Relaxed surfaces of CdIn2SnAs4 (I-42m)

Miller indices refer to the conventional cell with roughly a = 6.2 Å, c = 12.3 Å. A slab's termination, or an adsorbate's site, needn't be the most stable one. Unless it was free, the lattice is the bulk crystal's, which may come from another functional.

A (110) slab (12 As, 3 Cd, 6 In and 3 Sn atoms), relaxed in r2SCAN+rVV10 with the first 8 atoms held:
24
Lattice="7.3421 0 0 -2.3744 6.9475 0 0 0 25.0755" pbc="T T F"
Sn 0 0 11.46
As 2.439 0.857 11.46
Cd 2.484 3.474 11.46
As 4.946 4.362 11.46
In 3.671 0 13.596
As 6.134 0.864 13.576
In -1.187 3.474 13.596
As 1.275 4.338 13.615
As 2.657 0.794 6.863
As 5.076 4.176 6.863
Sn 2.816 3.236 7.577
Cd -2.019 6.693 7.565
In 3.63 0.051 9.222
In 6.093 3.496 9.222
As 6.127 0.869 9.326
As 1.242 4.362 9.271
As 2.387 0.864 15.738
As 4.922 4.41 15.738
Sn 2.486 3.472 15.789
Cd 7.176 0.119 15.95
In -0.924 3.169 17.471
In 1.67 6.798 17.471
As 1.426 4.23 18.062
As 6.26 0.774 18.382

A (102) slab (20 As, 5 Cd, 10 In and 5 Sn atoms), relaxed in r2SCAN+rVV10:
40
Lattice="6.0393 0 0 0 16.9874 0 0 0 22.9031" pbc="T T F"
As 4.703 8.528 6.761
As 4.518 12.747 6.791
As 4.699 4.129 6.893
As 4.579 16.866 6.986
Cd 3.414 6.369 7.44
In 3.333 10.539 7.574
In 3.308 2.083 7.653
Sn 3.287 14.758 7.705
As 1.398 6.334 9.148
In 5.83 8.435 9.131
Sn 5.915 4.226 9.191
Cd 5.785 12.659 9.181
As 1.361 10.57 9.291
In 5.93 16.909 9.3
As 1.367 2.082 9.353
As 1.378 14.748 9.416
In 2.892 6.343 11.303
As 4.466 4.22 11.396
As 4.436 8.466 11.418
Cd 2.967 2.052 11.452
Sn 2.84 10.546 11.452
As 4.436 12.627 11.485
As 4.466 16.872 11.507
In 2.892 14.75 11.6
As 1.378 6.344 13.488
As 1.367 2.023 13.55
In 5.93 4.183 13.603
As 1.361 10.523 13.613
Cd 5.785 8.433 13.722
Sn 5.915 16.866 13.712
In 5.83 12.657 13.772
As 1.398 14.758 13.755
Sn 3.287 6.334 15.199
In 3.308 2.022 15.25
In 3.333 10.553 15.329
Cd 3.414 14.724 15.463
As 4.579 4.227 15.918
As 4.699 16.963 16.01
As 4.518 8.345 16.112
As 4.703 12.564 16.142

A (103) slab (32 As, 8 Cd, 16 In and 8 Sn atoms), relaxed in r2SCAN+rVV10:
64
Lattice="6.0393 0 0 0 21.7011 0 0 0 27.6767" pbc="T T F"
As 1.557 5.309 7.194
Sn 0.78 2.83 7.648
As 3.617 15.272 7.986
As 1.885 9.536 8.058
As 4.563 19.97 8.096
In 0.433 7.367 8.346
In 3.138 17.81 8.623
Cd 3.216 0.352 8.937
As 4.488 2.729 8.905
Cd 0.575 11.53 9.073
As 1.779 14.009 9.182
In 3.064 4.917 9.338
In 5.714 15.539 9.738
As 4.516 7.026 10.011
As 1.125 17.711 10.247
Sn 3.1 9.205 10.346
Sn 5.798 19.894 10.409
As 1.341 0.253 10.782
As 4.594 11.329 10.836
In 5.916 2.424 11.138
As 1.513 4.487 11.478
In 2.918 13.344 11.463
As 4.48 15.333 12.041
Cd 0.078 6.607 12.08
Cd 2.808 17.366 12.276
As 1.596 8.733 12.478
As 4.349 19.492 12.563
In 5.997 10.724 13.007
In 2.802 21.569 12.963
As 4.406 1.958 13.231
Sn 2.976 4.093 13.596
As 1.473 12.791 13.573
As 4.492 6.167 14.104
Sn 5.996 14.865 14.081
As 1.386 16.999 14.446
In 2.977 8.234 14.67
In 5.821 19.09 14.714
As 1.329 21.167 15.113
As 4.616 10.224 15.199
Cd 5.827 1.591 15.401
As 1.46 3.625 15.635
Cd 3.098 12.351 15.597
In 5.937 5.614 16.214
As 4.533 14.471 16.199
In 2.896 16.534 16.538
As 1.574 7.629 16.841
As 4.36 18.705 16.894
Sn 0.08 9.753 17.331
Sn 2.779 20.765 17.268
As 4.145 1.247 17.429
As 1.497 11.932 17.666
In 2.695 3.419 17.939
In 0.045 14.04 18.338
As 4.798 4.949 18.495
Cd 3.595 7.428 18.604
Cd 0.196 18.606 18.74
As 1.468 16.229 18.771
In 0.118 1.148 19.053
In 3.453 11.591 19.331
As 4.905 9.422 19.619
As 1.544 20.689 19.58
As 0.598 3.686 19.69
Sn 3.799 16.127 20.028
As 4.576 13.649 20.483

A (001) slab (12 As, 3 Cd, 6 In and 3 Sn atoms), relaxed in r2SCAN+rVV10:
24
Lattice="6.0393 0 0 0 6.0393 0 0 0 32.2972" pbc="T T F"
In 0 3.02 8.239
As 1.836 1.346 8.404
As 4.204 4.694 8.404
Cd 0 0 9.916
Sn 3.02 3.02 10.101
As 4.562 1.499 11.56
As 1.478 4.54 11.56
In 3.02 0 13.08
In 0 3.02 13.112
As 1.508 1.498 14.631
As 4.531 4.541 14.631
Sn 0 0 16.149
Cd 3.02 3.02 16.149
As 4.531 1.498 17.666
As 1.508 4.541 17.666
In 3.02 0 19.217
In 0 3.02 19.185
As 1.478 1.499 20.737
As 4.562 4.54 20.737
Sn 3.02 3.02 22.196
Cd 0 0 22.381
As 4.204 1.346 23.894
As 1.836 4.694 23.894
In 0 3.02 24.058

A (211) slab (16 As, 4 Cd, 8 In and 4 Sn atoms), relaxed in r2SCAN+rVV10 with the first 12 atoms held:
32
Lattice="7.3421 0 0 -0.1094 11.2623 0 0 0 24.5838" pbc="T T F"
As 6.024 9.646 10.498
In 3.562 10.453 10.808
As 4.836 5.606 11.13
Cd 2.374 6.429 11.466
As 3.65 1.613 11.779
In 1.187 2.405 12.125
As 2.33 8.85 12.459
Sn 7.233 9.643 12.784
As 1.166 4.812 13.133
In 6.045 5.619 13.442
As 7.32 0.773 13.764
Cd 4.858 1.595 14.101
As 4.571 6.35 7.159
As 3.948 3.99 7.565
Sn 2.653 7.925 7.976
As 2.799 10.476 8.184
In 1.55 4.088 8.609
Cd 0.443 11.006 9.133
As 0.935 6.515 9.176
In 5.777 7.253 9.416
As -0.003 2.307 9.686
Sn 4.853 3.27 10.049
As 5.857 8.088 14.345
In 3.376 8.959 14.957
As 4.9 4.036 15.157
Sn 2.427 4.778 15.493
In 1.736 1.194 15.797
Cd 0.355 7.659 16.005
As 3.961 -0.001 16.055
As 2.662 7.106 16.747
As 1.14 3.268 17.171
In 5.661 2.819 17.583

A (001) slab (24 As, 6 Cd, 12 In and 6 Sn atoms), relaxed in r2SCAN+rVV10 with the first 28 atoms held:
48
Lattice="6.0393 0 0 0 12.0786 0 0 0 32.2972" pbc="T T F"
In 3.02 0 11.662
In 0 3.02 11.662
In 3.02 6.039 11.662
In 0 9.059 11.662
As 4.516 1.524 13.162
As 1.524 4.516 13.162
As 4.516 7.563 13.162
As 1.524 10.555 13.162
Cd 0 0 14.648
Sn 3.02 3.02 14.648
Cd 0 6.039 14.648
Sn 3.02 9.059 14.648
As 1.524 1.524 16.134
As 4.516 4.516 16.134
As 1.524 7.563 16.134
As 4.516 10.555 16.134
In 3.02 0 17.634
In 0 3.02 17.634
In 3.02 6.039 17.634
In 0 9.059 17.634
As 4.543 1.496 19.135
As 1.496 4.543 19.135
As 4.543 7.535 19.135
As 1.496 10.583 19.135
Sn 0 0 20.62
Cd 3.02 3.02 20.62
Sn 0 6.039 20.62
Cd 3.02 9.059 20.62
As 3.963 6.842 6.942
As 2.103 5.2 6.953
Sn 0.016 6.034 8.478
Cd 2.666 3.454 8.805
Cd 3.431 8.593 8.789
Sn 0.719 11.342 8.776
As 1.453 1.467 10.049
As 4.564 10.614 10.04
As 4.638 4.544 10.147
As 1.423 7.554 10.136
As 1.388 1.551 22.105
As 4.711 4.43 22.124
As 4.661 10.517 22.227
As 1.467 7.529 22.265
In 2.676 5.459 23.341
In 3.199 0.259 23.472
In 1.026 9.991 23.537
In 5.991 2.902 23.909
As 3.851 2.03 25.315
As 2.102 3.814 25.288

A (110) slab (20 As, 5 Cd, 10 In and 5 Sn atoms), relaxed in r2SCAN+rVV10 with the first 16 atoms held:
40
Lattice="7.3421 0 0 -2.3744 6.9475 0 0 0 33.6164" pbc="T T F"
In 3.671 0 13.596
As 6.134 0.864 13.576
In -1.187 3.474 13.596
As 1.275 4.338 13.615
Cd 0 0 15.731
As 2.462 0.889 15.731
Sn 2.484 3.474 15.731
As 4.923 4.331 15.731
As 1.275 4.338 17.847
In 3.671 0 17.866
As 6.134 0.864 17.886
In -1.187 3.474 17.866
Sn 0 0 20.001
As 2.439 0.857 20.001
Cd 2.484 3.474 20.001
As 4.946 4.362 20.001
As 2.679 0.777 6.811
As 5.099 4.161 6.811
Sn 2.849 3.213 7.544
Cd -1.99 6.673 7.533
In 3.661 0.025 9.161
In 6.128 3.475 9.161
As 1.276 4.338 9.245
As 6.152 0.851 9.288
As 2.47 0.831 11.397
As 4.981 4.342 11.397
Sn -2.373 6.946 11.441
Cd 2.501 3.461 11.456
In -1.17 3.472 22.144
In 1.304 6.932 22.144
As 6.171 0.838 22.205
As 1.32 4.306 22.213
As 2.419 0.841 24.31
As 4.954 4.387 24.31
Sn 2.521 3.447 24.386
Cd 7.221 0.087 24.579
In -0.893 3.144 26.045
In 1.704 6.776 26.045
As 1.453 4.211 26.653
As 6.276 0.762 26.988

A (102) slab (32 As, 8 Cd, 16 In and 8 Sn atoms), relaxed in r2SCAN+rVV10 with the first 16 atoms held:
64
Lattice="6.0393 0 0 0 16.9874 0 0 0 29.273" pbc="T T F"
As 1.496 2.014 13.579
In 0 4.152 13.575
As 1.524 6.271 13.59
Cd 0 8.399 13.575
As 1.524 10.527 13.56
In 0 12.646 13.575
As 1.496 14.784 13.57
Sn 0 16.893 13.575
In 3.02 2.005 15.698
As 4.516 4.144 15.694
Sn 3.02 6.252 15.698
As 4.516 8.36 15.703
In 3.02 10.499 15.698
As 4.543 12.618 15.713
Cd 3.02 14.746 15.698
As 4.543 16.874 15.683
As 4.831 8.507 6.734
As 4.644 12.73 6.716
As 4.83 4.154 6.872
As 4.695 16.899 6.909
Cd 3.52 6.371 7.469
In 3.468 10.527 7.543
In 3.43 2.111 7.627
Sn 3.432 14.766 7.609
In 5.966 8.411 9.099
Cd 5.952 12.646 9.078
Sn 0.004 4.238 9.169
As 1.547 6.329 9.221
In 0.034 16.929 9.207
As 1.499 2.096 9.343
As 1.505 10.548 9.276
As 1.511 14.757 9.307
As 4.597 4.207 11.373
In 3.015 6.315 11.411
As 4.566 8.44 11.376
Sn 3.014 10.536 11.422
As 4.57 12.634 11.376
As 4.577 16.905 11.402
Cd 3.067 2.076 11.476
In 3.051 14.768 11.473
Cd 0.048 4.081 17.797
In 0.031 8.377 17.8
As 1.577 1.95 17.9
As 1.557 6.24 17.871
As 1.55 10.51 17.897
Sn 6.034 12.608 17.851
As 1.546 14.705 17.897
In 6.034 16.83 17.862
As 4.519 4.061 19.93
As 4.531 8.388 19.966
As 4.525 12.597 19.997
Sn 3.023 1.92 20.104
In 3.053 6.216 20.066
As 4.566 16.816 20.052
Cd 2.933 10.499 20.195
In 2.946 14.734 20.174
In 0.411 4.046 21.646
Sn 0.412 8.379 21.664
In 0.449 12.618 21.73
Cd 0.5 16.773 21.804
As 1.81 2.003 22.401
As 1.675 6.246 22.364
As 1.811 14.638 22.539
As 1.625 10.415 22.557

A (102) slab with H added as an adsorbate (16 As, 4 Cd, 1 H, 8 In and 4 Sn atoms, net moment 1 μB), relaxed in RPBE with the first 16 atoms held:
33
Lattice="6.2744 0 0 0 17.6463 0 0 0 21.0298" pbc="T T F"
As 4.81 8.819 5.632
As 4.612 13.224 5.592
As 4.807 4.299 5.754
As 4.651 17.551 5.758
Cd 3.468 6.603 6.365
In 3.441 10.922 6.446
Sn 3.421 15.334 6.526
In 3.391 2.193 6.552
Cd 6.124 13.132 7.902
In 6.026 8.718 8.028
In 6.205 17.606 8.008
Sn 6.103 4.397 8.075
As 1.427 6.558 8.163
As 1.419 10.929 8.21
As 1.403 2.193 8.323
As 1.442 15.356 8.258
As 4.548 13.135 10.223
As 4.523 4.382 10.29
As 4.664 17.484 10.309
As 4.573 8.758 10.366
Sn 2.989 10.934 10.441
Cd 3.14 2.038 10.496
In 2.888 6.613 10.483
In 3 15.364 10.543
In 0.27 13.096 11.999
In 0.208 4.6 12.069
Cd 0.343 8.753 12.153
As 1.206 2.065 12.427
Sn 6.087 17.364 12.578
As 1.709 10.998 12.767
As 1.553 15.311 12.841
As 1.703 6.547 12.918
H 1.937 2.099 13.773
